Relaxed crystal structures

Rb2SiOSe2 (C2/m), relaxed in HSEsol:
{"group": "C2/m", "cell": {"a": 14.029, "b": 6.829, "c": 9.804, "beta": 129.75}, "sites": [["Rb", "4i", 0.0753, 0, 0.3414], ["Rb", "4i", 0.3043, 0, 0.2007], ["Si", "4i", 0.4024, 0, 0.8498], ["O", "4g", 0, 0.327, 0], ["Se", "4i", 0.2195, 0, 0.7855], ["Se", "4i", 0.3926, 0, 0.6159]]}

Cu2HgSiS4 (I-42m), relaxed in HSEsol:
{"group": "I-42m", "cell": {"a": 5.413, "c": 10.287}, "sites": [["Hg", "2a", 0, 0, 0], ["Si", "2b", 0, 0, 0.5], ["Cu", "4d", 0, 0.5, 0.25], ["S", "8i", 0.2817, 0.2817, 0.129]]}

Cu2MgSiTe4 (I-42m), relaxed in HSEsol:
{"group": "I-42m", "cell": {"a": 6.101, "c": 11.674}, "sites": [["Mg", "2a", 0, 0, 0], ["Si", "2b", 0, 0, 0.5], ["Cu", "4d", 0, 0.5, 0.25], ["Te", "8i", 0.2696, 0.2696, 0.1325]]}

Cu2MgSiTe4 (P-42m), relaxed in HSEsol:
{"group": "P-42m", "cell": {"a": 6.054, "c": 5.937}, "sites": [["Mg", "1a", 0, 0, 0], ["Si", "1d", 0.5, 0.5, 0], ["Cu", "2f", 0.5, 0, 0.5], ["Te", "4n", 0.2645, 0.2645, 0.2598]]}

Cu2MgSiTe4 (I-4), relaxed in HSEsol:
{"group": "I-4", "cell": {"a": 6.013, "c": 12.041}, "sites": [["Cu", "2a", 0, 0, 0], ["Cu", "2c", 0, 0.5, 0.25], ["Si", "2b", 0, 0, 0.5], ["Mg", "2d", 0, 0.5, 0.75], ["Te", "8g", 0.2414, 0.2695, 0.1187]]}
